Relaxed structures: Fm-3m Pt(100) on I4/mcm W2B(001)

4 cells of Pt(100) on 1 of W2B(001), with [01-1] along [010]; the film is strained by −0.4% and −0.4% in the plane and +0.8% along its normal. The learned potential PET-MAD placed the film on the substrate, for up to three pairs of terminations. DFT then relaxed up to 6 Å on each side of the interface, with the rest of the substrate held and the rest of the film rigid, and the same atoms of each slab alone.

The interface (10 B, 24 Pt and 20 W atoms), relaxed in r2SCAN+rVV10:
54
Lattice="5.5419 0 0 0 5.5419 0 0 0 35.84" pbc="T T F"
B 0.002 0 6.839
B 2.773 2.767 6.836
W 1.821 0.953 7.557
W 4.589 1.816 7.555
W 0.956 3.723 7.556
W 3.728 4.586 7.553
B 2.773 2.768 8.764
B 0.001 5.54 8.763
W 3.722 0.947 9.914
W 0.951 1.821 9.915
W 4.593 3.721 9.912
W 1.821 4.591 9.915
B 2.772 2.769 11.136
B 0.002 5.541 11.138
W 1.833 0.938 12.302
W 4.603 1.83 12.302
W 0.941 3.709 12.302
W 3.711 4.6 12.301
B 2.772 2.769 13.49
B 0.001 5.54 13.486
W 3.708 0.934 14.672
W 0.938 1.832 14.673
W 4.606 3.707 14.673
W 1.834 4.603 14.673
B 2.771 2.769 15.859
B 0 5.54 15.861
W 1.749 1.019 17.067
W 4.522 1.75 17.064
W 1.025 3.794 17.071
W 3.793 4.516 17.068
Pt 2.768 2.76 19.002
Pt 5.532 5.54 19.002
Pt 5.538 2.767 19.253
Pt 2.76 5.53 19.253
Pt 1.363 1.392 21.201
Pt 4.134 1.362 21.2
Pt 4.164 4.133 21.201
Pt 1.393 4.163 21.202
Pt 2.763 2.763 23.207
Pt 5.534 2.763 23.182
Pt 2.763 5.534 23.182
Pt 5.534 5.534 23.207
Pt 1.377 1.377 25.166
Pt 4.148 1.377 25.166
Pt 1.377 4.149 25.166
Pt 4.148 4.149 25.166
Pt 2.763 2.763 27.14
Pt 5.534 2.763 27.14
Pt 2.763 5.534 27.14
Pt 5.534 5.534 27.14
Pt 1.379 1.38 29.066
Pt 4.15 1.38 29.066
Pt 1.379 4.151 29.066
Pt 4.15 4.151 29.066

The slab of I4/mcm W2B(001) alone (10 B and 20 W atoms), relaxed in r2SCAN+rVV10:
30
Lattice="5.5419 0 0 0 5.5419 0 0 0 24" pbc="T T F"
B 0.002 0 6.93
B 2.773 2.767 6.927
W 1.821 0.953 7.648
W 4.589 1.816 7.646
W 0.956 3.723 7.647
W 3.728 4.586 7.644
B 2.773 2.768 8.855
B 0.001 5.54 8.854
W 3.722 0.947 10.005
W 0.951 1.821 10.006
W 4.593 3.721 10.003
W 1.821 4.591 10.006
B 2.772 2.769 11.227
B 0.002 5.541 11.229
W 1.819 0.924 12.389
W 4.617 1.816 12.389
W 0.927 3.722 12.389
W 3.725 4.614 12.389
B 2.772 2.769 13.492
B 0.001 5.54 13.667
W 3.689 0.99 14.781
W 0.992 1.852 14.781
W 4.551 3.687 14.781
W 1.854 4.549 14.781
B 0.001 5.54 15.808
B 2.772 2.769 16.243
W 1.734 0.868 17.079
W 4.673 1.732 17.079
W 0.87 3.807 17.079
W 3.809 4.671 17.079

The strained slab of Fm-3m Pt(100) alone (24 Pt atoms), relaxed in r2SCAN+rVV10:
24
Lattice="5.5419 0 0 0 5.5419 0 0 0 23.04" pbc="T T F"
Pt 2.764 2.76 6.64
Pt 5.535 2.76 6.639
Pt 2.764 5.531 6.64
Pt 5.535 5.532 6.64
Pt 1.379 1.374 8.567
Pt 4.15 1.374 8.567
Pt 1.379 4.145 8.567
Pt 4.15 4.145 8.567
Pt 2.765 2.758 10.528
Pt 5.536 2.758 10.529
Pt 2.765 5.529 10.529
Pt 5.536 5.529 10.528
Pt 1.38 1.371 12.504
Pt 4.151 1.371 12.504
Pt 1.38 4.142 12.504
Pt 4.151 4.142 12.504
Pt 2.766 2.756 14.478
Pt 5.537 2.756 14.478
Pt 2.766 5.527 14.478
Pt 5.537 5.527 14.478
Pt 1.381 1.373 16.403
Pt 4.152 1.373 16.403
Pt 1.381 4.144 16.403
Pt 4.152 4.144 16.403

The interface (10 B, 24 Pt and 20 W atoms), relaxed in r2SCAN+rVV10:
54
Lattice="5.5419 0 0 0 5.5419 0 0 0 35.84" pbc="T T F"
B 2.771 2.765 6.697
W 1.791 0.972 7.462
W 4.569 1.786 7.461
W 0.974 3.752 7.458
W 3.76 4.561 7.457
B 2.771 2.768 8.591
B 0.001 5.54 8.639
W 3.719 0.955 9.795
W 0.958 1.822 9.796
W 4.584 3.719 9.793
W 1.822 4.582 9.794
B 0.001 5.54 11.006
B 2.772 2.769 11.051
W 1.828 0.943 12.184
W 4.599 1.828 12.184
W 0.943 3.714 12.184
W 3.714 4.599 12.184
B 2.768 2.762 13.307
B 0.005 0.001 13.438
W 4.6 3.661 14.535
W 3.694 0.952 14.568
W 0.991 1.834 14.582
W 1.863 4.569 14.552
B 0.033 0.015 15.623
B 2.766 2.738 15.878
W 3.762 4.646 16.797
W 0.867 3.77 16.934
W 4.633 1.761 16.981
W 1.733 0.916 17.083
B 2.8 2.865 17.741
Pt 5.326 5.321 18.846
Pt 2.414 4.536 19.09
Pt 0.54 2.39 19.182
Pt 3.258 1.615 19.322
Pt 4.474 3.332 21.182
Pt 1.678 0.485 21.272
Pt 4.5 0.509 21.374
Pt 1.732 3.269 21.406
Pt 0.336 1.883 23.302
Pt 3.119 1.88 23.311
Pt 0.326 4.647 23.291
Pt 3.112 4.649 23.3
Pt 1.724 0.49 25.275
Pt 4.495 0.49 25.275
Pt 1.724 3.261 25.275
Pt 4.495 3.261 25.275
Pt 0.339 1.875 27.249
Pt 3.11 1.875 27.249
Pt 0.339 4.646 27.249
Pt 3.11 4.646 27.249
Pt 1.725 0.492 29.174
Pt 4.496 0.492 29.174
Pt 1.725 3.263 29.174
Pt 4.496 3.263 29.174

The slab of I4/mcm W2B(001) alone (10 B and 20 W atoms), relaxed in r2SCAN+rVV10:
30
Lattice="5.5419 0 0 0 5.5419 0 0 0 24" pbc="T T F"
B 2.771 2.765 6.507
W 1.791 0.972 7.272
W 4.569 1.786 7.272
W 0.974 3.752 7.268
W 3.76 4.561 7.268
B 2.771 2.768 8.401
B 0.001 5.54 8.449
W 3.719 0.955 9.606
W 0.958 1.822 9.606
W 4.584 3.719 9.603
W 1.822 4.582 9.604
B 0.001 5.54 10.817
B 2.772 2.769 10.861
W 1.828 0.943 11.994
W 4.599 1.828 11.994
W 0.943 3.714 11.994
W 3.714 4.599 11.994
B 2.771 2.771 13.135
B 0 0 13.206
W 3.71 0.961 14.385
W 0.961 1.831 14.385
W 4.581 3.71 14.385
W 1.831 4.581 14.385
B 0 0 15.505
B 2.771 2.77 15.597
W 1.778 0.947 16.72
W 4.595 1.777 16.72
W 0.947 3.764 16.72
W 3.764 4.594 16.72
B 2.771 2.771 17.471
